Relaxed structures: Zr5Si3 on InAs(110)

The contact is strained to fit the semiconductor's face, in one or more orientations, and the learned potential PET-MAD chose the terminations. DFT then relaxed each cell, with the semiconductor's middle held.

A periodic cell with two interfaces (As40In36Si16Zr39), relaxed in r2SCAN:
131
Lattice="4.319 6.1079 0 -8.6379 6.1079 0 -2.2605 1.725 39.7459" pbc="T T T"
In -4.319 6.108 1.08
In 0 6.108 1.08
As -6.478 7.635 1.08
As -2.16 7.635 1.08
As 2.159 7.635 1.08
In -4.319 12.216 1.08
In -2.159 3.054 3.239
As -4.319 4.581 3.239
As 0 4.581 3.239
In -6.478 9.162 3.239
In -2.159 9.162 3.239
As -4.319 10.689 3.239
In -4.319 6.108 5.399
In 0 6.108 5.399
As -6.478 7.635 5.399
As -2.16 7.635 5.399
As 2.159 7.635 5.399
In -4.319 12.216 5.399
As -4.305 4.496 7.538
In -6.531 9.3 7.452
As -4.295 10.657 7.473
In -2.129 2.976 7.632
In -2.174 9.086 7.592
As -0.078 4.664 7.658
As -6.555 7.641 9.446
In -4.33 6.169 9.553
As 2.209 7.4 9.765
In -4.207 11.947 9.774
In -0.165 6.167 9.921
As -2.268 7.814 9.899
In -2.964 9.997 11.569
In -5.774 8.443 11.773
In -1.416 2.222 12.1
As -4.914 5.322 12.052
As -0.802 4.866 12.252
As 1.621 4.996 13.817
As -2.81 7.849 13.848
As -7.762 5.926 13.944
As -3.446 2.601 13.974
Zr -2.927 5.152 14.05
Zr -5.307 6.911 14.229
Zr -7.855 8.668 14.165
Zr -4.756 9.805 14.361
Zr -0.44 6.603 14.486
Zr -1.482 10.056 14.46
Zr 2.793 6.954 14.932
Si -1.598 5.271 16.541
Si -4.594 5.464 16.46
Si -5.958 8.407 16.472
Si -0.279 2.485 16.629
Zr 1.291 4.778 16.63
Zr -3.03 7.82 16.603
Zr -3.196 2.98 16.66
Zr -7.495 6.049 16.654
Zr -0.426 6.917 18.356
Zr -4.753 9.978 18.368
Zr -1.45 10.02 18.371
Zr 2.879 6.98 18.451
Zr -5.252 6.945 18.845
Zr -0.937 3.899 18.913
Zr -3.109 5.427 18.893
Zr -7.398 8.469 18.934
Si -3.357 2.772 19.39
Si 1.471 5.014 19.391
Si -7.646 5.81 19.414
Si -2.853 8.069 19.38
Si -5.03 5.028 20.885
Si -1.178 5.844 20.885
Si -5.502 8.856 20.916
Si -0.672 1.96 20.961
Zr 1.234 6.949 21.385
Zr -0.947 8.491 21.395
Zr -3.106 9.992 21.416
Zr -5.245 11.512 21.408
Zr -2.566 3.877 21.876
Zr 0.719 3.933 21.903
Zr -6.911 6.904 21.949
Zr -3.621 6.973 21.919
Zr -1.042 6.081 23.623
Zr -5.181 4.761 23.664
Si 0.669 8.346 23.67
Zr -5.363 9.11 23.702
Si -6.774 11.678 23.75
Zr -9.477 7.845 23.763
Si -2.507 8.605 23.794
Si -3.788 11.392 23.835
Zr 0.594 4.072 25.55
Zr -2.586 3.82 25.66
Zr -6.94 6.795 25.677
Zr -3.576 7.029 25.723
Zr -0.664 8.327 25.921
Zr -3.124 9.97 26.203
Zr -5.547 11.638 26.204
As -5.015 4.963 26.413
As -1.24 5.851 26.427
As -5.564 8.872 26.416
In -9.285 8.234 27.208
As -3.463 2.631 28.213
As -7.254 10.467 28.269
In -2.154 8.278 28.468
In -7.861 5.724 28.579
Zr -5.064 9.225 29.124
In -6.294 12.833 29.453
As -5.857 6.733 29.862
In -4.195 4.608 29.958
As -2.187 6.356 30.241
In -0.026 4.978 30.417
As -4.427 9.613 31.934
In 2.022 7.736 32.124
As -4.419 3.237 32.223
In -6.411 7.846 32.217
In -2.375 7.964 32.309
As -8.698 9.248 32.256
In -4.42 4.779 34.347
In -0.101 4.779 34.347
As -6.58 6.306 34.347
As -2.261 6.306 34.347
In -4.42 10.887 34.347
As -6.58 12.414 34.347
In -2.261 1.725 36.507
As -4.42 3.252 36.507
In -6.58 7.833 36.507
In -2.261 7.833 36.507
As -8.739 9.36 36.507
As -4.42 9.36 36.507
In -4.42 4.779 38.666
In -0.101 4.779 38.666
As -6.58 6.306 38.666
As -2.261 6.306 38.666
In -4.42 10.887 38.666
As -6.58 12.414 38.666
